Relaxed structures from a DFT study of interstitial H in amorphous InGaZnO4 of low density (4.75 g/cm³)

They can include metastable forms and reference structures, such as a clean host or a free molecule. Learned potentials proposed many of the starting structures, and made any amorphous part.

A periodic cell (Ga24HIn24O96Zn24, charge +1), relaxed in r2SCAN:
169
Lattice="13.8357 0 0 0 13.8357 0 0 0 13.8357" pbc="T T T"
O 8.591 8.585 0.146
O 13.279 10.168 0.182
O 5.303 11.451 0.228
O 7.003 5.264 0.28
In 2.918 7.311 0.379
Zn 1.387 10.609 0.537
O 11.803 7.851 0.614
O 3 9.518 0.636
O 10.273 11.249 0.587
Zn 8.724 4.606 0.913
O 0.914 7.352 0.867
Ga 8.668 10.31 0.948
O 9.776 6.136 1.328
In 11.51 9.776 1.324
O 8.797 2.813 1.558
Zn 5.814 5.554 1.678
Zn 8.065 13.444 1.65
O 4.172 6.692 1.847
O 13.286 5.316 1.864
O 7.632 11.453 1.921
Zn 11.585 6.213 2.022
Zn 8.52 7.58 1.965
Ga 5.805 11.806 1.955
O 6.108 13.611 2.16
O 9.593 9.287 2.442
O 1.25 10.865 2.503
Zn 0.671 6.602 2.687
O 7.051 6.713 2.723
O 4.78 4.378 3.025
Ga 8.494 2.284 3.24
O 12.103 10.422 3.193
O 4.621 11.232 3.19
O 8.82 0.423 3.253
Ga 3.868 5.911 3.5
Ga 13.829 9.98 3.513
Ga 2.827 10.993 3.455
O 6.691 2.312 3.584
Ga 5.979 0.622 3.749
O 0.176 8.16 3.766
O 11.23 6.738 3.855
O 2.132 6.224 4.061
O 4.423 1.361 4.345
O 3.104 9.38 4.324
In 10.305 10.115 4.273
Ga 5.121 3.167 4.379
Ga 6.604 7.002 4.456
O 6.478 8.799 4.698
O 2.388 12.321 4.716
O 9.221 3.112 4.78
Zn 9.689 6.937 4.843
Zn 4.891 9.863 4.791
Ga 8.612 13.324 4.823
Zn 12.677 7.158 4.931
O 8.847 11.512 4.91
O 4.919 6.42 4.967
Zn 3.288 0.117 5.246
O 6.813 13.603 5.231
O 8.069 6.08 5.266
O 0.407 10.218 5.346
In 1.762 8.243 5.372
O 1.721 1.314 5.545
O 9.292 8.761 5.54
O 3.618 3.778 5.587
O 13.379 13.123 5.647
O 12.485 2.201 5.735
Ga 8.094 4.283 5.696
O 6.319 3.845 5.782
Zn 1.866 5.346 5.778
Ga 0.992 11.924 5.808
O 9.963 0.214 5.868
Zn 10.47 2.118 5.91
In 7.596 10.063 5.852
O 11.328 10.769 6.032
Ga 0.017 1.031 6.075
O 0.365 6.742 6.146
O 5.774 10.997 6.168
In 11.418 12.73 6.346
Ga 2.488 2.66 6.511
O 11.721 8.036 6.505
Zn 13.023 3.845 6.559
Zn 12.793 9.717 6.632
Ga 5.902 12.745 6.662
In 4.97 5.128 6.756
O 1.085 3.906 6.919
O 4.299 13.553 6.921
O 11.719 5.108 7.034
O 2.632 8.825 7.199
O 3.018 5.792 7.369
O 8.711 4.236 7.472
In 9.998 8.721 7.599
O 1.219 11.769 7.604
In 12.843 6.839 7.831
O 5.633 6.895 7.78
O 10.634 2.476 7.902
O 7.965 9.64 7.923
O 0.042 1.064 7.98
O 3.019 1.948 8.1
O 7.06 12.782 8.128
Ga 10.495 4.302 8.178
Zn 12.066 1.444 8.265
O 13.612 9.105 8.275
Zn 1.578 9.968 8.342
O 8.968 7.106 8.387
In 3.725 7.557 8.362
O 11.793 13.282 8.36
O 5.325 3.874 8.535
In 3.519 13.742 8.827
In 7.336 3.603 8.861
In 1.726 5.005 8.857
In 7.05 7.893 8.868
O 10.836 10.2 8.868
In 0.155 12.994 8.891
Zn 7.846 11.148 9.073
O 13.657 5.52 9.229
Ga 4.002 2.883 9.337
O 3.812 11.637 9.276
O 11.736 7.614 9.508
Ga 12.371 9.408 9.63
Ga 7.654 13.731 9.577
O 7.424 1.708 9.711
In 10.989 12.05 9.838
O 10.745 4.865 9.898
O 2.502 6.746 9.92
O 4.956 8.558 9.876
O 1.836 13.386 10.046
Ga 4.881 10.426 10.079
O 13.121 11.431 10.083
O 8.989 12.532 10.05
O 4.553 1.358 10.216
O 2.815 3.932 10.242
In 9.289 6.386 10.315
O 1.832 9.674 10.271
O 7.723 4.939 10.35
O 6.627 10.715 10.494
In 12.475 6.139 10.858
O 7.7 7.778 10.865
In 2.339 11.595 11.007
Ga 1.777 8.008 11.057
Ga 6.121 1.485 11.165
O 6.627 13.557 11.19
O 11.964 9.611 11.474
Zn 3.243 5.202 11.63
Ga 5.003 7.63 11.592
O 5.1 5.817 11.675
O 0.18 7.439 11.824
H 11.482 8.85 11.821
O 4.215 10.954 11.801
O 11.369 12.581 11.853
O 10.551 6.559 11.964
In 6.887 4.659 12.208
O 3.244 7.99 12.23
Zn 7.629 9.033 12.304
In 13.032 11.359 12.267
In 6.317 11.868 12.28
Zn 10.757 4.482 12.434
O 6.579 2.578 12.493
O 12.644 4.769 12.458
O 1.196 11.684 12.721
O 9.105 3.817 12.848
O 5.718 8.794 12.834
O 8.105 10.978 12.881
In 9.605 12.486 12.86
O 2.269 5.407 13.243
Ga 4.371 9.96 13.402
Zn 13.474 8.264 13.505
Zn 8.348 2.115 13.563
Zn 10.087 7.332 13.613
O 8.559 0.18 13.714
In 0.286 5.394 13.782

A periodic cell (Ga24HIn24O96Zn24, charge +1), relaxed in HSE06:
169
Lattice="13.8357 0 0 0 13.8357 0 0 0 13.8357" pbc="T T T"
O 8.603 8.588 0.135
O 13.273 10.172 0.156
O 5.318 11.446 0.209
O 7.019 5.241 0.282
In 2.896 7.287 0.37
Zn 1.381 10.643 0.527
O 11.809 7.857 0.63
O 2.972 9.5 0.572
O 10.275 11.24 0.605
Zn 8.763 4.589 0.881
O 0.905 7.293 0.857
Ga 8.673 10.3 0.951
O 9.779 6.135 1.329
In 11.516 9.774 1.317
O 8.82 2.809 1.571
Zn 5.817 5.553 1.673
Zn 8.069 13.436 1.665
O 4.148 6.671 1.831
O 13.283 5.285 1.886
Zn 8.506 7.567 1.934
O 7.622 11.443 1.905
Ga 5.801 11.808 1.94
Zn 11.575 6.185 2.053
O 6.109 13.603 2.169
O 9.594 9.291 2.441
O 1.249 10.86 2.5
Zn 0.677 6.586 2.695
O 7.03 6.737 2.719
O 4.772 4.372 3.024
O 4.605 11.211 3.15
Ga 8.499 2.289 3.248
O 12.101 10.398 3.183
O 8.815 0.426 3.268
Ga 3.867 5.904 3.496
Ga 13.827 9.979 3.511
Ga 2.816 11.007 3.463
O 6.696 2.318 3.585
Ga 5.987 0.633 3.746
O 0.179 8.16 3.768
O 11.237 6.681 3.893
O 2.138 6.225 4.07
O 4.429 1.363 4.336
O 3.091 9.402 4.338
In 10.293 10.136 4.258
Ga 5.118 3.169 4.38
Ga 6.604 6.993 4.457
O 6.473 8.785 4.729
O 2.371 12.338 4.709
O 9.213 3.109 4.796
Zn 4.897 9.869 4.766
Ga 8.61 13.327 4.834
Zn 9.696 6.943 4.873
Zn 12.678 7.175 4.943
O 8.834 11.512 4.901
O 4.924 6.403 4.961
Zn 3.274 0.141 5.247
O 6.815 13.617 5.233
O 8.071 6.068 5.255
O 0.396 10.226 5.338
In 1.755 8.258 5.371
O 9.302 8.78 5.535
O 1.712 1.336 5.569
O 3.623 3.773 5.6
O 13.375 13.137 5.645
O 12.491 2.214 5.733
Ga 8.094 4.28 5.716
O 6.317 3.854 5.78
Zn 1.873 5.36 5.796
In 7.592 10.066 5.843
Ga 0.98 11.931 5.802
O 9.975 0.2 5.867
Zn 10.48 2.111 5.91
O 11.335 10.785 6
Ga 0.01 1.041 6.086
O 5.787 11.019 6.135
O 0.37 6.763 6.161
In 11.43 12.732 6.345
Ga 2.482 2.679 6.532
O 11.717 8.035 6.527
Zn 13.024 3.845 6.58
Zn 12.783 9.722 6.637
Ga 5.891 12.759 6.654
In 4.975 5.124 6.759
O 1.088 3.924 6.941
O 4.284 13.551 6.924
O 11.722 5.099 7.095
O 2.627 8.829 7.189
O 3.039 5.785 7.376
O 8.708 4.23 7.498
In 9.986 8.732 7.587
O 1.188 11.763 7.595
In 12.843 6.836 7.84
O 5.639 6.898 7.785
O 10.643 2.472 7.909
O 7.951 9.64 7.907
O 0.018 1.05 7.986
O 3.032 1.96 8.109
O 7.028 12.801 8.129
Ga 10.493 4.282 8.216
Zn 12.038 1.403 8.31
In 3.736 7.57 8.332
O 13.601 9.114 8.286
Zn 1.572 9.967 8.346
O 8.979 7.123 8.391
O 11.783 13.257 8.357
O 5.342 3.874 8.539
O 10.838 10.197 8.846
In 3.532 13.756 8.834
In 7.341 3.617 8.893
In 1.739 5.046 8.876
In 7.057 7.895 8.857
In 0.162 12.992 8.892
Zn 7.814 11.159 9.053
O 13.667 5.537 9.243
Ga 4.01 2.896 9.34
O 3.83 11.668 9.303
O 11.744 7.599 9.517
Ga 12.351 9.394 9.622
Ga 7.658 13.74 9.565
O 7.423 1.713 9.712
O 2.467 6.819 9.843
In 10.984 12.037 9.838
O 4.944 8.555 9.878
O 10.722 4.826 9.952
O 8.995 12.536 9.979
O 1.843 13.391 10.03
Ga 4.865 10.421 10.093
O 13.111 11.464 10.086
O 4.558 1.37 10.22
O 2.836 3.963 10.24
In 9.298 6.412 10.312
O 1.852 9.716 10.28
O 7.74 4.948 10.376
O 6.611 10.721 10.488
O 7.721 7.802 10.834
In 12.524 6.182 10.884
Ga 1.78 8.036 11.031
In 2.349 11.628 11.018
Ga 6.126 1.477 11.166
O 6.646 13.557 11.192
O 11.933 9.645 11.449
Ga 4.976 7.605 11.58
Zn 3.272 5.116 11.72
O 5.107 5.793 11.695
O 0.177 7.511 11.798
H 11.486 8.879 11.818
O 4.206 10.953 11.807
O 10.564 6.57 11.944
O 11.352 12.567 11.853
Zn 10.749 4.44 12.228
In 6.9 4.637 12.221
O 3.222 7.903 12.218
Zn 7.617 9.021 12.307
In 13.034 11.367 12.25
In 6.333 11.864 12.265
O 12.666 4.776 12.435
O 6.576 2.572 12.49
O 1.182 11.726 12.711
O 9.131 3.788 12.835
O 5.696 8.778 12.811
O 8.117 10.991 12.872
In 9.625 12.48 12.899
O 2.246 5.342 13.286
Ga 4.377 9.96 13.4
Zn 13.486 8.25 13.523
Zn 8.382 2.105 13.57
Zn 10.114 7.309 13.614
O 8.593 0.172 13.734
In 0.272 5.315 13.82

A periodic cell (Ga24HIn24O96Zn24, charge +1), relaxed in r2SCAN:
169
Lattice="13.8357 0 0 0 13.8357 0 0 0 13.8357" pbc="T T T"
In 0.172 5.339 0.112
O 8.623 8.576 0.142
O 5.28 11.442 0.221
O 6.979 5.235 0.277
In 2.829 7.344 0.291
O 13.3 10.223 0.285
O 11.808 7.846 0.609
O 2.978 9.495 0.585
Zn 1.384 10.619 0.574
O 10.246 11.249 0.703
O 0.8 7.355 0.77
Zn 8.677 4.583 0.938
Ga 8.671 10.27 1.018
O 9.779 6.103 1.283
In 11.537 9.779 1.353
O 8.8 2.786 1.554
Zn 5.753 5.567 1.625
O 4.053 6.616 1.744
Zn 8.041 13.384 1.656
Zn 8.518 7.535 1.928
Ga 5.774 11.782 1.947
O 13.249 5.326 2.013
O 7.595 11.404 1.954
Zn 11.547 6.278 2.055
O 6.087 13.586 2.146
O 9.595 9.231 2.481
O 1.25 10.876 2.548
Zn 0.658 6.716 2.661
O 6.987 6.744 2.656
O 4.746 4.372 2.981
O 8.807 0.394 3.232
Ga 8.472 2.249 3.224
O 4.607 11.235 3.209
O 12.077 10.443 3.252
Ga 3.824 5.903 3.446
Ga 2.819 11.002 3.498
O 6.668 2.291 3.55
Ga 13.809 10.03 3.561
Ga 5.961 0.599 3.733
O 0.155 8.206 3.791
O 11.209 6.829 3.875
O 2.103 6.253 4.022
O 4.403 1.352 4.312
Ga 5.094 3.158 4.331
O 3.104 9.376 4.34
In 10.315 10.058 4.327
Ga 6.576 7.01 4.4
O 9.2 3.106 4.741
O 6.489 8.801 4.685
Zn 4.9 9.86 4.785
O 2.378 12.322 4.754
Ga 8.612 13.29 4.798
O 4.889 6.431 4.9
Zn 9.659 6.948 4.86
O 8.863 11.483 4.917
Zn 12.659 7.194 4.967
Zn 3.28 0.124 5.245
O 8.038 6.069 5.193
O 6.813 13.574 5.202
In 1.743 8.265 5.386
O 0.369 10.235 5.408
O 1.7 1.31 5.532
O 3.595 3.784 5.534
Ga 8.066 4.276 5.639
O 9.289 8.738 5.614
O 13.354 13.128 5.632
O 12.479 2.225 5.65
O 6.294 3.842 5.727
Zn 1.852 5.352 5.721
O 9.975 0.198 5.81
Zn 10.478 2.099 5.82
Ga 0.974 11.946 5.841
In 7.6 10.049 5.867
Ga 13.821 1.044 6.04
O 0.36 6.753 6.152
O 11.274 10.721 6.176
O 5.776 10.974 6.184
In 11.404 12.707 6.345
Ga 2.475 2.668 6.475
Zn 13.019 3.843 6.518
O 11.728 8.04 6.575
In 4.96 5.141 6.694
Ga 5.916 12.731 6.651
Zn 12.799 9.726 6.765
O 1.081 3.925 6.874
O 4.329 13.572 6.888
O 11.718 5.113 6.992
O 2.588 8.87 7.207
O 3.017 5.826 7.296
O 8.666 4.29 7.423
O 1.206 11.824 7.634
O 5.657 6.918 7.702
In 10.027 8.754 7.679
O 10.572 2.474 7.803
O 13.821 1.145 7.945
In 12.863 6.811 7.852
O 7.992 9.666 7.941
O 3.026 1.967 8.059
Ga 10.461 4.294 8.083
O 7.072 12.784 8.11
Zn 11.976 1.421 8.227
In 3.762 7.595 8.273
O 11.761 13.296 8.332
O 13.598 9.068 8.402
Zn 1.526 10.019 8.353
O 5.318 3.892 8.468
O 8.934 7.178 8.514
In 7.317 3.564 8.796
In 1.741 5.028 8.796
In 3.59 13.773 8.802
In 7.008 7.955 8.862
In 0.21 13.134 8.915
O 10.876 10.079 9.126
Zn 7.883 11.172 9.092
O 13.649 5.423 9.223
Ga 4.005 2.907 9.294
O 3.888 11.704 9.284
O 11.729 7.466 9.546
Ga 7.705 13.728 9.549
O 7.449 1.7 9.696
O 10.665 4.798 9.82
O 2.564 6.768 9.832
O 4.976 8.579 9.82
Ga 12.39 9.199 9.846
In 11.079 12.035 9.854
O 9.054 12.543 9.976
O 1.927 13.487 10.041
Ga 4.91 10.442 10.064
O 13.214 11.674 10.122
O 4.588 1.396 10.171
O 2.821 3.96 10.19
O 1.942 9.775 10.245
In 9.164 6.271 10.346
O 7.659 4.829 10.353
O 6.671 10.676 10.504
In 12.323 5.901 10.788
Ga 2.014 8.121 10.946
O 7.38 7.658 10.959
In 2.396 11.703 11.022
Ga 6.14 1.452 11.141
O 6.642 13.524 11.146
Zn 3.273 5.273 11.532
Ga 5.29 7.594 11.566
O 12.58 9.375 11.637
O 5.12 5.771 11.707
O 0.473 7.273 11.735
O 4.253 10.954 11.785
O 11.36 12.454 11.904
O 10.425 6.408 11.971
H 1.037 6.527 12.118
In 6.853 4.558 12.229
O 3.399 7.959 12.172
In 13.122 11.313 12.247
Zn 7.649 9.057 12.323
In 6.336 11.86 12.287
O 6.545 2.493 12.525
Zn 10.685 4.474 12.647
O 12.569 4.776 12.55
O 1.276 11.695 12.748
O 9.038 3.745 12.863
O 5.766 8.805 12.888
O 8.115 10.963 12.905
In 9.635 12.439 12.929
O 2.018 5.523 12.987
Zn 13.322 8.364 13.255
Ga 4.373 9.931 13.37
Zn 8.315 2.048 13.59
Zn 10.129 7.37 13.566
O 8.525 0.122 13.72

A periodic cell (Ga24HIn24O96Zn24, charge +1), relaxed in HSE06:
169
Lattice="13.8357 0 0 0 13.8357 0 0 0 13.8357" pbc="T T T"
In 0.179 5.326 0.107
O 8.632 8.583 0.137
O 5.289 11.454 0.199
O 6.971 5.211 0.282
In 2.824 7.348 0.289
O 13.293 10.241 0.268
O 2.96 9.499 0.535
O 11.808 7.864 0.608
Zn 1.378 10.654 0.567
O 10.244 11.242 0.721
O 0.808 7.334 0.771
Zn 8.676 4.576 0.937
Ga 8.675 10.261 1.03
O 9.784 6.1 1.272
In 11.544 9.785 1.346
O 8.815 2.788 1.573
Zn 5.742 5.57 1.626
O 4.034 6.615 1.743
Zn 8.042 13.375 1.671
Zn 8.51 7.524 1.904
O 7.581 11.395 1.936
Ga 5.765 11.787 1.93
O 13.252 5.316 1.993
Zn 11.541 6.259 2.072
O 6.086 13.58 2.158
O 9.591 9.234 2.487
O 1.246 10.872 2.55
Zn 0.664 6.707 2.66
O 6.979 6.752 2.654
O 4.726 4.368 2.979
O 8.797 0.396 3.246
Ga 8.471 2.25 3.234
O 12.073 10.415 3.244
O 4.59 11.21 3.169
Ga 3.819 5.902 3.447
Ga 2.808 11.009 3.506
O 6.667 2.299 3.55
Ga 13.807 10.023 3.561
Ga 5.966 0.611 3.734
O 0.157 8.202 3.796
O 11.214 6.775 3.9
O 2.106 6.253 4.033
O 4.406 1.354 4.306
Ga 5.084 3.161 4.328
In 10.302 10.08 4.317
Ga 6.579 6.998 4.4
O 3.093 9.395 4.36
O 9.192 3.104 4.75
O 6.489 8.784 4.708
Zn 4.91 9.864 4.756
O 2.364 12.332 4.75
Ga 8.609 13.291 4.809
O 4.897 6.414 4.895
Zn 9.668 6.957 4.888
O 8.845 11.48 4.91
Zn 12.658 7.205 4.977
Zn 3.268 0.14 5.245
O 8.044 6.06 5.183
O 6.814 13.591 5.206
In 1.735 8.278 5.388
O 0.36 10.24 5.401
O 3.598 3.78 5.547
O 1.696 1.325 5.553
O 12.492 2.237 5.626
Ga 8.061 4.274 5.646
O 9.303 8.755 5.618
O 13.354 13.139 5.628
O 6.289 3.852 5.717
Zn 1.86 5.362 5.738
O 9.988 0.187 5.8
Zn 10.495 2.093 5.801
Ga 0.965 11.947 5.837
In 7.598 10.044 5.861
Ga 13.815 1.052 6.04
O 11.282 10.742 6.14
O 0.365 6.773 6.166
O 5.792 10.992 6.15
In 11.417 12.712 6.34
Ga 2.471 2.681 6.492
Zn 13.022 3.844 6.513
O 11.718 8.04 6.598
Ga 5.908 12.74 6.642
In 4.964 5.136 6.697
Zn 12.783 9.732 6.769
O 1.084 3.935 6.891
O 4.317 13.564 6.891
O 11.729 5.117 7.012
O 2.583 8.858 7.207
O 3.032 5.812 7.31
O 8.659 4.282 7.434
O 1.171 11.812 7.628
O 5.655 6.912 7.716
In 10.014 8.751 7.683
O 10.595 2.484 7.782
O 13.791 1.13 7.943
In 12.871 6.816 7.855
O 7.976 9.655 7.931
O 3.04 1.971 8.065
Ga 10.461 4.292 8.076
O 7.044 12.797 8.111
Zn 11.942 1.384 8.264
In 3.764 7.593 8.261
O 11.74 13.275 8.325
O 13.587 9.075 8.406
Zn 1.522 10.01 8.358
O 5.338 3.881 8.464
O 8.931 7.197 8.546
In 7.324 3.565 8.815
In 1.752 5.047 8.813
In 3.607 13.78 8.807
In 7.001 7.955 8.864
In 0.224 13.14 8.912
O 10.882 10.07 9.112
Zn 7.854 11.178 9.069
O 13.663 5.436 9.225
Ga 4.017 2.911 9.293
O 3.9 11.723 9.3
Ga 7.712 13.73 9.538
O 11.749 7.447 9.556
O 7.452 1.698 9.692
O 10.653 4.79 9.814
O 2.549 6.802 9.797
O 4.97 8.58 9.815
Ga 12.38 9.18 9.845
In 11.075 12.023 9.851
O 9.061 12.541 9.909
O 1.94 13.484 10.026
Ga 4.897 10.438 10.07
O 13.202 11.732 10.131
O 4.601 1.399 10.17
O 2.843 3.977 10.185
O 1.956 9.792 10.255
O 7.667 4.809 10.381
In 9.15 6.256 10.353
O 6.658 10.682 10.495
In 12.31 5.862 10.765
Ga 2.035 8.131 10.942
O 7.361 7.656 10.951
In 2.401 11.719 11.027
Ga 6.151 1.442 11.14
O 6.67 13.523 11.151
Zn 3.286 5.234 11.584
Ga 5.291 7.581 11.562
O 12.585 9.401 11.622
O 5.131 5.756 11.716
O 0.505 7.309 11.755
O 4.247 10.96 11.784
O 11.336 12.431 11.901
O 10.414 6.392 11.961
H 1.046 6.562 12.135
In 6.845 4.536 12.244
O 3.407 7.912 12.167
In 13.122 11.329 12.233
Zn 7.639 9.056 12.33
In 6.349 11.855 12.271
O 6.547 2.482 12.522
O 12.582 4.782 12.536
Zn 10.693 4.462 12.639
O 1.263 11.729 12.734
O 9.051 3.727 12.875
O 5.755 8.807 12.877
O 8.125 10.975 12.892
O 2.018 5.502 13.011
In 9.648 12.432 12.962
Zn 13.322 8.379 13.25
Ga 4.379 9.943 13.365
Zn 8.341 2.039 13.606
Zn 10.143 7.363 13.563
O 8.564 0.117 13.745

A periodic cell (Ga24HIn24O96Zn24, charge +1), relaxed in r2SCAN:
169
Lattice="13.8357 0 0 0 13.8357 0 0 0 13.8357" pbc="T T T"
O 8.494 8.578 0.182
O 5.256 11.449 0.182
O 7.056 5.244 0.295
In 2.979 7.3 0.332
O 11.832 7.88 0.251
O 13.281 10.314 0.292
O 2.945 9.527 0.535
Zn 1.423 10.762 0.541
O 10.216 11.237 0.625
Zn 8.825 4.591 0.816
O 1.018 7.343 1.005
Ga 8.614 10.297 0.951
In 11.46 9.717 1.221
O 9.78 6.144 1.423
O 8.858 2.808 1.51
Zn 8.012 13.434 1.588
Zn 5.826 5.51 1.673
O 13.268 5.323 1.754
O 4.188 6.676 1.839
O 7.579 11.44 1.908
Ga 5.748 11.79 1.911
Zn 8.465 7.581 2.029
Zn 11.553 6.016 2.102
O 6.062 13.595 2.107
O 9.581 9.234 2.419
O 1.244 10.811 2.51
Zn 0.658 6.512 2.725
O 7.017 6.679 2.744
O 4.747 4.357 3.003
O 12.09 10.274 3.125
O 8.785 0.415 3.183
Ga 8.478 2.281 3.175
O 4.595 11.19 3.163
O 6.674 2.309 3.52
Ga 3.845 5.895 3.48
Ga 13.817 9.892 3.489
Ga 2.811 10.954 3.468
Ga 5.971 0.615 3.694
O 0.141 8.072 3.834
O 11.246 6.594 3.926
O 2.108 6.177 4.089
In 10.316 10.07 4.231
O 4.411 1.34 4.301
Ga 5.09 3.143 4.349
O 3.076 9.339 4.335
Ga 6.574 6.974 4.473
O 9.195 3.097 4.732
O 6.453 8.773 4.698
O 2.368 12.303 4.699
Ga 8.608 13.308 4.745
Zn 4.862 9.83 4.79
O 8.87 11.497 4.844
Zn 9.682 6.9 4.865
O 4.882 6.399 4.957
Zn 12.658 7.063 5.037
Zn 3.268 0.105 5.205
O 6.813 13.588 5.169
O 8.045 6.06 5.273
O 0.372 10.191 5.32
In 1.727 8.2 5.394
O 1.704 1.298 5.534
O 9.28 8.74 5.506
O 3.586 3.746 5.578
O 13.352 13.106 5.601
O 12.471 2.212 5.691
O 6.285 3.82 5.741
Ga 8.059 4.251 5.656
O 9.978 0.182 5.772
Zn 10.457 2.089 5.832
Zn 1.836 5.307 5.798
In 7.588 10.082 5.774
Ga 0.96 11.9 5.775
Ga 13.822 1.018 6.025
O 11.316 10.7 6.017
O 5.765 11.007 6.117
O 0.323 6.679 6.279
In 11.396 12.674 6.297
Ga 2.469 2.631 6.518
Zn 13.001 3.811 6.606
O 11.678 7.959 6.588
Zn 12.786 9.637 6.618
Ga 5.891 12.757 6.611
In 4.941 5.104 6.732
O 1.067 3.877 6.95
O 4.299 13.585 6.876
O 11.688 5.052 7.129
O 2.606 8.821 7.183
O 8.647 4.222 7.44
O 2.996 5.761 7.373
In 9.966 8.771 7.576
O 1.207 11.765 7.568
O 5.583 6.882 7.745
O 10.558 2.406 7.833
O 0.002 1.079 7.931
O 7.938 9.69 7.852
In 12.759 6.758 7.982
O 2.981 1.947 8.124
O 7.036 12.811 8.082
Zn 12.01 1.404 8.198
Ga 10.408 4.209 8.184
O 13.603 9.091 8.271
Zn 1.554 9.97 8.33
O 11.76 13.267 8.288
O 8.875 7.213 8.421
In 3.674 7.54 8.353
O 5.279 3.837 8.48
In 7.281 3.559 8.821
In 6.943 7.999 8.792
In 0.163 13.023 8.841
In 3.535 13.75 8.794
In 1.749 4.958 8.866
O 10.81 10.199 8.884
Zn 7.832 11.185 9.019
O 3.812 11.665 9.224
O 13.587 5.198 9.254
Ga 3.99 2.87 9.354
Ga 7.637 13.734 9.545
O 11.774 7.599 9.595
Ga 12.386 9.467 9.624
O 7.419 1.701 9.717
O 4.918 8.578 9.799
In 10.985 12.074 9.808
O 10.455 4.732 9.913
O 2.372 6.768 9.871
Ga 4.858 10.434 10.021
O 13.121 11.495 10.007
O 8.982 12.545 9.982
O 1.841 13.419 10.002
O 4.562 1.352 10.217
H 13.292 5.159 10.185
In 9.071 6.321 10.249
O 2.84 3.943 10.277
O 7.557 4.886 10.33
O 1.877 9.705 10.253
O 6.618 10.695 10.426
O 7.322 7.706 10.885
In 2.342 11.641 10.972
Ga 1.898 8.071 11.098
Ga 6.126 1.456 11.179
O 6.615 13.525 11.158
Ga 5.273 7.603 11.537
O 12.2 9.455 11.47
In 12.148 7.309 11.65
Zn 3.278 5.231 11.657
O 5.124 5.784 11.727
O 4.215 10.965 11.743
O 11.357 12.492 11.837
Zn 10.736 4.553 11.941
O 10.152 6.65 11.956
O 0.422 7.576 12.106
In 6.868 4.593 12.24
O 12.578 5.257 12.21
O 3.413 7.953 12.179
In 13.042 11.241 12.191
In 6.303 11.83 12.239
Zn 7.642 9.034 12.292
O 6.606 2.52 12.52
O 1.186 11.703 12.676
O 9.196 3.822 12.783
O 5.756 8.838 12.844
O 8.101 10.96 12.844
In 9.614 12.454 12.862
O 2.262 5.425 13.237
Ga 4.345 9.934 13.325
Zn 8.45 2.114 13.503
In 0.249 5.57 13.64
O 8.575 0.17 13.675
Zn 9.952 7.303 13.704
Zn 13.761 8.49 13.783
